Relaxed surfaces of TbMnO3 (Pnma)

Miller indices refer to the conventional cell with roughly a = 5.8 Å, b = 7.4 Å, c = 5.3 Å. A slab's termination, or an adsorbate's site, needn't be the most stable one. Unless it was free, the lattice is the bulk crystal's, which may come from another functional.

A (100) slab (8 Mn, 24 O and 8 Tb atoms), relaxed in r2SCAN:
40
Lattice="5.2731 0 0 0 7.3703 0 0 0 26.1769" pbc="T T F"
O 1.707 3.873 7.889
O 1.708 7.183 7.889
Tb 2.546 1.843 8.427
O 4.767 5.528 8.518
Mn 0.077 3.758 8.757
Mn 0.077 7.298 8.757
O 0.416 1.843 8.871
Tb 2.598 5.528 9.129
O 3.741 0.368 9.75
O 3.741 3.317 9.751
O 1.037 4.062 10.636
O 1.037 6.994 10.636
Tb 5.122 1.842 11.151
O 3.187 5.528 11.426
Mn 2.616 3.697 11.624
Mn 2.616 7.358 11.624
O 2.057 1.843 11.767
Tb 0.069 5.528 12.131
O 4.166 0.381 12.662
O 4.166 3.304 12.662
O 1.53 4.066 13.515
O 1.529 6.989 13.515
Tb 2.705 1.843 14.046
O 4.694 5.528 14.41
Mn 5.253 0.012 14.553
Mn 5.253 3.673 14.553
O 0.551 1.842 14.751
Tb 2.485 5.528 15.026
O 3.673 0.377 15.541
O 3.673 3.308 15.541
O 1.105 4.054 16.426
O 1.105 7.002 16.427
Tb 5.235 1.842 17.048
O 3.053 5.528 17.306
Mn 2.713 0.072 17.42
Mn 2.713 3.613 17.42
O 2.13 1.843 17.659
Tb 5.183 5.528 17.75
O 4.344 0.187 18.288
O 4.344 3.497 18.288

A (121) slab (16 Mn, 48 O and 16 Tb atoms), relaxed in r2SCAN:
80
Lattice="7.8662 0 0 -0.7965 10.75 0 0 0 25.706" pbc="T T F"
O 7.118 8.776 7.785
O 0.008 3.065 7.919
O 3.999 1.217 7.95
O 4.133 6.641 8.007
O 2.125 4.759 8.28
Tb 2.135 2.445 8.613
Tb 5.892 2.327 8.709
Mn 0.212 4.74 8.706
Mn 3.997 5.003 8.825
Mn -0.348 10.14 8.792
Mn 3.579 10.386 8.839
O 6.333 0.107 8.93
O 1.773 9.687 8.929
Tb 6.002 7.396 9.026
Tb 2.249 7.452 9.043
O 6.056 4.808 9.122
O 0.269 6.475 9.462
O 3.862 3.332 9.723
O 1.004 0.991 9.877
O 4.209 8.682 9.919
O 0.753 3.734 10.507
O 3.385 6.099 10.505
O -0.62 9.1 10.518
O 4.149 0.491 10.714
O 6.24 2.212 10.907
Tb 1.385 10.364 11.328
Tb 5.459 10.461 11.254
O 6.047 6.853 11.414
Mn 0.45 2.13 11.469
Mn 4.378 2.176 11.525
Tb 6.548 4.638 11.502
Mn -0.026 7.498 11.493
Mn 3.998 7.534 11.548
O 1.799 8.103 11.479
Tb 2.457 4.566 11.827
O 2.518 2.164 12.092
O 4.619 3.878 12.339
O 0.149 0.552 12.447
O 0.614 5.84 12.523
O 4.476 8.992 12.673
O -0.145 3.319 13.033
O 3.717 6.47 13.183
O 4.979 1.008 13.259
O -0.288 8.433 13.367
O 1.813 10.147 13.614
Tb 1.874 7.744 13.879
O 2.532 4.208 14.227
Mn 0.334 4.776 14.158
Mn 4.357 4.813 14.213
Tb 5.65 7.673 14.204
Mn -0.047 10.135 14.181
Mn 3.882 10.181 14.237
O 6.15 5.458 14.292
Tb 2.946 1.946 14.378
Tb 6.739 1.85 14.452
O 5.958 10.099 14.799
O 0.979 1.07 14.992
O 4.951 3.21 15.188
O 0.947 6.211 15.201
O 3.578 8.577 15.199
O 4.124 0.569 15.829
O 0.123 3.628 15.787
O 0.469 8.978 15.983
O 4.063 5.835 16.244
O 6.141 7.503 16.584
Tb 2.082 4.858 16.663
Tb 6.196 4.915 16.68
O 6.661 1.453 16.776
O 2.559 2.623 16.777
Mn 0.752 1.924 16.867
Mn 4.679 2.171 16.914
Mn 0.334 7.307 16.881
Mn 4.12 7.571 17
Tb 6.305 9.984 16.997
Tb 2.197 9.866 17.093
O 2.207 7.551 17.426
O 0.198 5.67 17.699
O 1.129 0.344 17.756
O 4.323 9.246 17.787
O 5.08 3.535 17.921

A (301) slab (24 Mn, 72 O and 24 Tb atoms, net moment 0.4 μB), relaxed in r2SCAN with the first 53 atoms held:
120
Lattice="7.3703 0 0 0 16.8619 0 0 0 26.833" pbc="T T F"
Tb 1.843 12.106 11.341
Tb 1.843 3.859 11.408
O 1.843 14.369 11.442
O 0.387 16.663 11.412
O 3.298 16.663 11.412
O 4.073 2.579 11.502
O 6.983 2.579 11.502
O 5.528 5.801 11.814
Mn 0 6.41 11.827
Mn 3.685 6.41 11.827
O 1.843 7.02 11.841
Mn 0 14.841 11.827
Mn 3.685 14.841 11.827
Tb 5.528 8.962 12.246
O 0.387 10.242 12.153
O 3.298 10.242 12.153
O 4.073 13.019 12.243
O 6.983 13.019 12.243
O 5.528 15.314 12.213
Tb 5.528 0.714 12.314
Tb 1.843 0.191 13.166
O 0.387 4.748 13.237
O 3.298 4.748 13.237
Tb 1.843 8.806 13.234
O 1.843 2.454 13.268
O 4.073 7.526 13.327
O 6.983 7.526 13.327
O 5.528 10.748 13.639
Mn 0 2.926 13.653
Mn 3.685 2.926 13.653
Mn 0 11.357 13.653
Mn 3.685 11.357 13.653
O 1.843 11.967 13.667
O 5.528 3.399 14.038
O 0.387 15.189 13.979
O 3.298 15.189 13.979
O 4.073 1.105 14.069
O 6.983 1.105 14.069
Tb 5.528 5.661 14.14
Tb 5.528 13.909 14.072
Tb 1.843 5.139 14.992
O 1.843 7.401 15.093
O 0.387 9.696 15.063
O 3.298 9.696 15.063
Tb 1.843 13.753 15.059
O 4.073 12.473 15.152
O 6.983 12.473 15.152
O 1.843 0.052 15.492
Mn 0 7.874 15.478
Mn 3.685 7.874 15.478
O 5.528 15.695 15.464
Mn 0 16.305 15.478
Mn 3.685 16.305 15.478
O 1.843 4.484 7.642
Tb 1.842 2.264 7.948
O 0.181 6.799 8.002
O 3.504 6.799 8.002
Mn 0.079 4.945 8.197
Mn 3.606 4.945 8.197
O 0.373 0.33 8.531
O 3.311 0.33 8.531
O 5.528 5.215 8.515
O 3.835 3.106 8.692
O 7.22 3.106 8.691
Tb 5.528 7.374 8.834
Tb 5.528 15.935 8.86
Tb 1.842 7.249 9.462
O 1.843 9.464 9.687
Tb 1.842 15.799 9.651
O 0.231 11.744 9.792
O 3.455 11.745 9.792
O 4.079 14.609 9.755
O 6.977 14.608 9.75
O 5.527 0.876 10.037
Mn 3.701 1.464 9.998
Mn 7.354 1.465 9.998
O 1.842 1.974 10.132
Mn 0.045 9.968 10.063
Mn 3.641 9.968 10.063
O 5.528 10.306 10.291
Tb 5.528 3.97 10.387
O 0.371 5.278 10.366
O 3.316 5.28 10.367
Tb 5.528 12.662 10.376
O 4.081 8.085 10.493
O 6.975 8.084 10.492
O 4.031 6.032 15.827
O 7.018 6.031 15.834
O 5.489 8.312 15.797
O 0.366 3.226 15.94
O 3.316 3.227 15.94
Tb 5.527 2.064 15.975
Tb 5.524 10.627 15.987
Tb 1.842 1.723 16.76
Tb 1.838 10.168 16.822
O 0.191 14.668 16.844
O 3.492 14.668 16.842
O 4.026 0.59 16.987
O 7.028 0.591 16.987
O 1.841 12.475 16.98
O 5.525 3.924 17.342
Mn 3.727 4.526 17.339
Mn 7.323 4.524 17.337
O 1.84 4.92 17.312
O 0.337 8.226 17.304
O 3.321 8.215 17.263
Mn 3.729 12.867 17.313
Mn 7.323 12.867 17.313
O 3.93 10.981 17.633
O 7.12 10.983 17.636
Tb 5.527 15.517 17.593
Tb 5.529 6.978 17.801
O 5.526 13.308 17.849
Tb 1.833 6.891 18.478
O 3.836 5.81 18.673
O 7.213 5.802 18.677
Mn 3.784 9.475 18.987
Mn 7.27 9.467 18.982
O 5.525 8.721 19.181
O 1.845 9.251 19.195

A (201) slab (20 Mn, 60 O and 20 Tb atoms), relaxed in r2SCAN with the first 36 atoms held:
100
Lattice="7.3703 0 0 0 12.0538 0 0 0 27.8721" pbc="T T F"
Mn 0 1.787 11.626
Mn 3.685 1.787 11.626
O 4.073 11.977 11.761
O 6.983 11.977 11.761
O 4.073 6.382 12.001
O 6.983 6.382 12.001
O 5.528 2.196 12.079
Tb 1.843 7.662 12.103
Tb 5.528 4.417 12.522
O 5.528 9.521 12.797
Mn 0 10.121 12.903
Mn 3.685 10.121 12.903
O 1.843 10.721 13.009
Tb 1.843 3.771 13.285
Tb 5.528 0.525 13.704
O 1.843 5.992 13.728
O 0.387 1.805 13.805
O 3.298 1.805 13.805
O 0.387 8.265 14.045
O 3.298 8.265 14.045
Mn 0 6.401 14.18
Mn 3.685 6.401 14.18
O 4.073 4.537 14.315
O 6.983 4.537 14.315
O 5.528 6.809 14.632
O 4.073 10.996 14.554
O 6.983 10.996 14.554
Tb 1.843 0.222 14.656
Tb 5.528 9.03 15.075
O 5.528 2.08 15.35
Mn 0 2.681 15.457
Mn 3.685 2.681 15.457
O 1.843 3.281 15.563
Tb 1.843 8.384 15.838
Tb 5.528 5.139 16.257
O 1.843 10.606 16.281
O 5.555 1.021 7.679
Mn 3.565 0.757 7.848
O 1.824 1.591 7.807
Mn 0.106 0.785 7.895
Tb 1.841 6.595 8.45
O 1.841 8.835 8.47
O 0.345 4.581 8.726
O 3.374 4.582 8.714
Tb 5.482 3.226 8.774
O 0.24 11.131 9.014
O 3.433 11.126 9.012
Mn 0.049 9.215 9.054
Mn 3.631 9.213 9.056
O 7.192 7.349 9.29
O 3.86 7.351 9.295
O 5.524 9.554 9.427
Tb 1.862 3.04 9.521
O 4.019 1.843 9.626
O 7.004 1.807 9.769
Tb 5.51 11.829 9.921
O 5.532 4.87 10.281
Mn 3.721 5.478 10.356
Mn 7.341 5.474 10.352
O 1.844 5.992 10.535
Tb 1.835 11.213 10.701
Tb 5.53 7.961 11.085
O 1.782 1.38 11.226
O 0.399 9.263 11.243
O 3.294 9.268 11.251
O 3.31 3.653 11.539
O 0.367 3.642 11.551
O 0.393 6.435 16.355
O 3.279 6.442 16.358
O 3.228 0.801 16.544
O 0.408 0.829 16.556
O 4.068 9.173 16.825
Mn 3.618 11.037 16.778
Mn 7.36 11.063 16.758
O 6.959 9.181 16.856
O 4.067 3.579 17.089
O 6.99 3.581 17.074
O 5.437 11.449 17.176
Tb 1.841 4.824 17.254
Tb 5.492 1.618 17.732
O 5.518 6.838 17.816
Mn 0.029 7.271 18.013
Mn 3.644 7.292 18.016
O 1.832 7.906 18.053
Tb 1.781 0.992 18.47
O 3.237 10.969 18.589
Tb 5.549 9.684 18.667
O 0.379 10.988 18.839
O 1.817 3.295 18.926
O 0.149 5.488 19.072
O 3.496 5.487 19.073
O 3.848 1.739 19.239
O 7.127 1.763 19.237
Mn 3.7 3.574 19.296
Mn 7.304 3.586 19.287
Tb 1.77 9.481 19.471
O 7.048 8.241 19.633
O 4.026 8.263 19.625
O 5.503 3.961 19.855
Tb 5.507 6.169 19.906
